Relaxed structures: Aea2 Si2CN4(100) on Pnma Sr3GeO(010)

3 cells of Si2CN4(100) on 2 of Sr3GeO(010), with [01-3] along [10-1]; the film is strained by +2.1% and −1.7% in the plane and −0.9% along its normal. The learned potential PET-MAD placed the film on the substrate, for up to three pairs of terminations. DFT then relaxed up to 6 Å on each side of the interface, with the rest of the substrate held and the rest of the film rigid, and the same atoms of each slab alone.

The interface (21 C, 20 Ge, 84 N, 20 O, 42 Si and 60 Sr atoms), relaxed in r2SCAN+rVV10:
247
Lattice="7.1166 7.1282 0 -7.1166 7.1282 0 0 0 57.6" pbc="T T F"
O -3.478 3.915 6.982
O 3.639 3.915 6.982
Sr -1.606 5 7.181
Sr -5.075 5.384 7.223
Sr 2.041 5.384 7.223
Sr -1.606 12.128 7.181
Sr -3.649 9.92 9.01
Sr 3.467 9.92 9.01
Sr -0.098 0.613 9.285
Ge 0.242 3.669 9.336
Ge -3.261 6.902 9.296
Ge 3.856 6.902 9.296
Sr -0.098 7.742 9.285
Ge 0.242 10.797 9.336
Sr -1.58 5.107 11.432
Sr -5.11 5.509 11.418
Sr 2.006 5.509 11.418
Sr -1.58 12.235 11.432
O 0.027 0.052 11.754
O 0.027 7.18 11.754
O -3.538 10.638 11.826
O 3.579 10.637 11.826
Sr 1.606 1.997 12.116
Sr -1.987 8.707 12.111
Sr 5.129 8.707 12.111
Sr 1.606 9.125 12.116
Ge -0.117 3.537 14.31
Sr -3.513 3.969 14.31
Sr 3.603 3.969 14.31
Sr 0.045 6.723 14.31
Ge -3.675 7.155 14.31
Ge 3.441 7.155 14.31
Ge -0.117 10.665 14.31
Sr 0.045 13.851 14.31
Sr 1.608 1.954 16.532
Sr -1.95 8.738 16.532
Sr 5.166 8.738 16.532
Sr 1.608 9.082 16.532
O 0 0 16.827
O -3.558 3.564 16.827
O 3.558 3.564 16.827
O 0 7.128 16.827
Sr -1.608 5.174 17.121
Sr -5.166 5.518 17.121
Sr 1.95 5.518 17.121
Sr -1.608 12.302 17.121
Sr -0.045 0.405 19.344
Ge 0.117 3.591 19.344
Ge -3.441 7.101 19.344
Ge 3.675 7.101 19.344
Sr -0.045 7.533 19.344
Sr -3.603 10.287 19.344
Sr 3.513 10.287 19.344
Ge 0.117 10.719 19.344
Sr -1.608 5.174 21.567
Sr -5.166 5.518 21.567
Sr 1.95 5.518 21.567
Sr -1.608 12.302 21.567
O 0 0 21.861
O -3.558 3.564 21.861
O 3.558 3.564 21.861
O 0 7.128 21.861
Sr 1.608 1.954 22.156
Sr -1.95 8.738 22.156
Sr 5.166 8.738 22.156
Sr 1.608 9.082 22.156
Ge -0.117 3.537 24.378
Sr -3.513 3.969 24.378
Sr 3.603 3.969 24.378
Sr 0.045 6.723 24.378
Ge -3.675 7.155 24.378
Ge 3.441 7.155 24.378
Ge -0.117 10.665 24.378
Sr 0.045 13.851 24.378
Sr 5.175 8.857 26.444
Sr 1.668 1.893 26.613
Sr -1.876 8.681 26.57
Sr 1.661 9.149 26.584
O -3.526 3.56 26.718
O -3.528 10.701 26.91
O 0.137 7.115 26.972
O 6.997 7.208 26.98
Sr -1.517 12.22 27.089
Sr -1.591 5.058 27.29
Sr -5.093 5.442 27.34
Sr 2.007 5.5 27.371
Ge -3.198 7.039 29.096
Ge 0.199 10.617 29.069
Sr -0.444 0.664 29.362
Sr 0.003 7.623 29.43
Sr -3.529 10.011 29.39
Ge 0.286 3.687 29.483
Ge 3.674 6.845 30.378
Sr 3.023 10.016 30.676
Sr -1.331 11.628 31.422
Sr -1.727 5.387 31.497
Sr -4.852 7.13 31.677
O -3.253 9.995 31.797
Sr 1.974 4.517 32.128
O -4.048 5.013 32.132
Si 3.837 6.904 33.028
N -2.848 7.597 33.038
N 4.163 10.005 33.034
N 4.116 5.247 33.178
Si -3.24 9.208 33.212
Si -3.656 4.313 33.546
N 2.112 2.158 33.585
N -0.303 6.802 33.649
N 2.113 7.1 33.573
C 0.916 6.996 33.669
C 0.913 2.27 33.8
N -0.354 11.922 33.845
N -0.274 2.47 33.906
Si -1.986 2.171 34.198
C 0.801 11.661 34.17
Si -1.971 6.876 34.252
N 4.829 7.625 34.344
Si -2.042 11.696 34.341
N -2.418 5.221 34.432
N -2.316 10.002 34.442
N 1.958 11.456 34.438
N -2.3 2.853 35.785
N -2.201 7.596 35.813
Si -1.918 4.515 35.947
N 4.873 5.255 35.878
Si 5.22 6.934 35.906
Si -1.885 9.276 35.958
N 6.896 7.2 36.231
N -0.252 4.794 36.251
N -0.237 9.583 36.272
C 0.945 4.747 36.431
C -6.14 7.16 36.408
C 0.952 9.484 36.492
N 2.148 4.747 36.581
N -4.936 7.172 36.562
N 2.137 9.437 36.696
Si 3.799 4.526 36.997
Si -3.293 6.904 36.972
Si 3.809 9.267 36.985
N 4.21 7.615 37.141
N -2.932 9.986 37.145
N -2.926 5.24 37.152
N 4.201 5.237 38.501
N -2.916 7.613 38.501
N 4.201 9.989 38.501
Si -3.287 4.522 38.679
Si 3.83 6.898 38.679
Si -3.287 9.274 38.679
N 2.151 2.238 39.032
N 2.151 6.99 39.032
N 2.151 11.742 39.032
C 0.965 2.387 39.19
C 0.965 7.139 39.19
C 0.965 11.892 39.19
N -0.222 2.581 39.327
N -0.222 7.333 39.327
N -0.222 12.085 39.327
Si -1.856 2.175 39.678
Si -1.856 6.927 39.678
Si -1.856 11.68 39.678
N -2.241 5.26 39.847
N 4.875 7.636 39.847
N -2.241 10.012 39.847
N -2.249 2.882 41.217
N 4.867 5.258 41.217
N -2.249 7.634 41.217
Si -1.854 4.549 41.383
Si 5.263 6.925 41.383
Si -1.854 9.301 41.383
N -0.225 0.233 41.729
N -0.225 4.985 41.729
N -0.225 9.737 41.729
C 0.964 4.784 41.878
C -6.152 7.16 41.878
C 0.964 9.536 41.878
N 2.151 4.644 42.033
N -4.966 7.02 42.033
N 2.151 9.396 42.033
Si 3.82 4.519 42.379
Si -3.296 6.896 42.379
Si 3.82 9.272 42.379
N -2.911 5.238 42.554
N 4.205 7.614 42.554
N -2.911 9.99 42.554
N 4.201 5.237 43.9
N -2.916 7.613 43.9
N 4.201 9.989 43.9
Si -3.287 4.522 44.078
Si 3.83 6.898 44.078
Si -3.287 9.274 44.078
N 2.151 2.238 44.431
N 2.151 6.99 44.431
N 2.151 11.742 44.431
C 0.965 2.387 44.589
C 0.965 7.139 44.589
C 0.965 11.892 44.589
N -0.222 2.581 44.726
N -0.222 7.333 44.726
N -0.222 12.085 44.726
Si -1.856 2.175 45.077
Si -1.856 6.927 45.077
Si -1.856 11.68 45.077
N -2.241 5.26 45.247
N 4.875 7.636 45.247
N -2.241 10.012 45.247
N -2.263 2.887 46.601
N 4.853 5.263 46.601
N -2.264 7.639 46.601
Si -1.875 4.549 46.781
Si 5.242 6.925 46.781
Si -1.875 9.301 46.781
N -0.229 4.833 47.171
N 6.888 7.209 47.171
N -0.229 9.585 47.171
C 0.969 4.786 47.329
C -6.148 7.162 47.329
C 0.969 9.538 47.329
N 2.164 4.804 47.507
N -4.953 7.18 47.507
N 2.164 9.556 47.507
Si 3.822 4.547 47.795
Si -3.294 6.923 47.795
Si 3.822 9.299 47.795
N -2.924 5.255 47.951
N 4.192 7.631 47.951
N -2.924 10.008 47.951
N -2.768 2.892 49.301
N 4.348 5.269 49.301
N -2.768 7.645 49.301
Si -3.088 4.563 49.571
Si 4.029 6.939 49.571
Si -3.088 9.315 49.571
C 1.163 2.408 50.033
N 2.35 7.085 49.98
C 1.163 7.16 50.033
N -4.767 9.462 49.98
N 2.35 11.838 49.98
C 1.163 11.912 50.033
Si -1.587 1.95 50.091
N -0.049 2.587 50.075
Si -1.587 6.702 50.091
N -0.049 7.339 50.075
Si -1.587 11.454 50.091
N -0.049 12.091 50.075
N -2.001 5.243 50.635
N 5.115 7.62 50.635
N -2.001 9.996 50.635

The strained slab of Aea2 Si2CN4(100) alone (21 C, 84 N and 42 Si atoms), relaxed in r2SCAN+rVV10:
147
Lattice="7.1166 7.1282 0 -7.1166 7.1282 0 0 0 30.72" pbc="T T F"
N 3.999 5.282 6.583
N -3.117 7.659 6.583
N 3.999 10.035 6.583
N 2.022 2.592 7.117
Si -3.553 4.36 7.123
Si 3.563 6.736 7.123
N 2.022 7.344 7.117
Si -3.554 9.112 7.123
N 2.022 12.097 7.117
C 0.808 2.45 7.184
C 0.808 7.201 7.184
C 0.808 11.954 7.184
N -0.382 2.378 7.25
N -0.381 7.13 7.25
N -0.381 11.882 7.25
Si -2.054 2.221 7.666
Si -2.054 6.973 7.666
Si -2.054 11.725 7.666
N -2.387 5.303 7.942
N 4.729 7.679 7.942
N -2.388 10.055 7.942
N -2.224 2.917 9.28
N 4.893 5.293 9.279
N -2.224 7.669 9.28
Si -1.846 4.582 9.441
Si 5.271 6.958 9.441
Si -1.846 9.334 9.442
N -0.189 4.863 9.728
N 6.927 7.239 9.728
N -0.189 9.615 9.728
C 1.008 4.817 9.91
C -6.109 7.193 9.91
C 1.008 9.569 9.91
N 2.205 4.822 10.081
N -4.911 7.198 10.081
N 2.205 9.574 10.081
Si 3.861 4.582 10.461
Si -3.256 6.958 10.461
Si 3.861 9.334 10.461
N -2.873 5.296 10.642
N 4.244 7.672 10.642
N -2.873 10.048 10.642
N -2.874 2.916 11.986
N 4.242 5.292 11.986
N -2.874 7.668 11.986
Si -3.245 4.578 12.165
Si 3.871 6.954 12.165
Si -3.245 9.33 12.165
N 2.193 2.293 12.517
N 2.193 7.045 12.517
N 2.193 11.798 12.517
C 1.007 2.443 12.676
C 1.007 7.195 12.676
C 1.007 11.947 12.676
N -0.18 2.636 12.812
N -0.18 7.388 12.812
N -0.18 12.14 12.812
Si -1.814 2.231 13.163
Si -1.814 6.983 13.163
Si -1.814 11.735 13.163
N -2.2 5.316 13.333
N 4.917 7.691 13.333
N -2.2 10.068 13.333
N -2.208 2.937 14.703
N 4.909 5.313 14.703
N -2.208 7.689 14.703
Si -1.812 4.604 14.868
Si 5.304 6.98 14.868
Si -1.812 9.356 14.868
N -0.183 0.288 15.214
N -0.183 5.04 15.214
N -0.183 9.792 15.214
C 1.006 4.839 15.363
C -6.111 7.215 15.363
C 1.006 9.591 15.363
N 2.192 4.699 15.519
N -4.924 7.075 15.519
N 2.192 9.451 15.519
Si 3.862 4.575 15.865
Si -3.255 6.951 15.865
Si 3.862 9.327 15.865
N -2.87 5.293 16.039
N 4.247 7.669 16.039
N -2.87 10.045 16.039
N -2.874 2.916 17.385
N 4.242 5.292 17.385
N -2.874 7.668 17.385
Si -3.245 4.578 17.564
Si 3.871 6.954 17.564
Si -3.245 9.33 17.564
N 2.193 2.293 17.916
N 2.193 7.045 17.916
N 2.193 11.798 17.916
C 1.007 2.443 18.075
C 1.007 7.195 18.075
C 1.007 11.947 18.075
N -0.18 2.636 18.211
N -0.18 7.388 18.211
N -0.18 12.14 18.211
Si -1.814 2.231 18.562
Si -1.814 6.983 18.562
Si -1.814 11.735 18.562
N -2.2 5.316 18.732
N 4.917 7.691 18.732
N -2.2 10.068 18.732
N -2.222 2.942 20.086
N 4.894 5.318 20.086
N -2.222 7.694 20.086
Si -1.833 4.604 20.266
Si 5.283 6.98 20.266
Si -1.833 9.356 20.266
N -0.187 4.888 20.656
N 6.929 7.264 20.656
N -0.187 9.64 20.656
C 1.01 4.841 20.815
C -6.106 7.217 20.815
C 1.01 9.593 20.815
N 2.205 4.859 20.992
N -4.911 7.235 20.992
N 2.205 9.611 20.992
Si 3.864 4.602 21.28
Si -3.253 6.978 21.28
Si 3.864 9.354 21.28
N -2.883 5.311 21.437
N 4.234 7.687 21.437
N -2.883 10.063 21.437
N -2.727 2.948 22.786
N 4.39 5.324 22.786
N -2.727 7.7 22.786
Si -3.046 4.618 23.056
Si 4.07 6.995 23.056
Si -3.046 9.371 23.056
C 1.204 2.463 23.519
N -4.725 4.765 23.465
N 2.391 7.141 23.465
C 1.205 7.215 23.519
N -4.725 9.517 23.465
C 1.204 11.968 23.519
Si -1.545 2.005 23.576
N -0.008 2.642 23.561
Si -1.545 6.758 23.576
N -0.008 7.394 23.561
Si -1.545 11.51 23.576
N -0.008 12.146 23.561
N -1.96 5.299 24.121
N 5.157 7.675 24.121
N -1.96 10.051 24.121
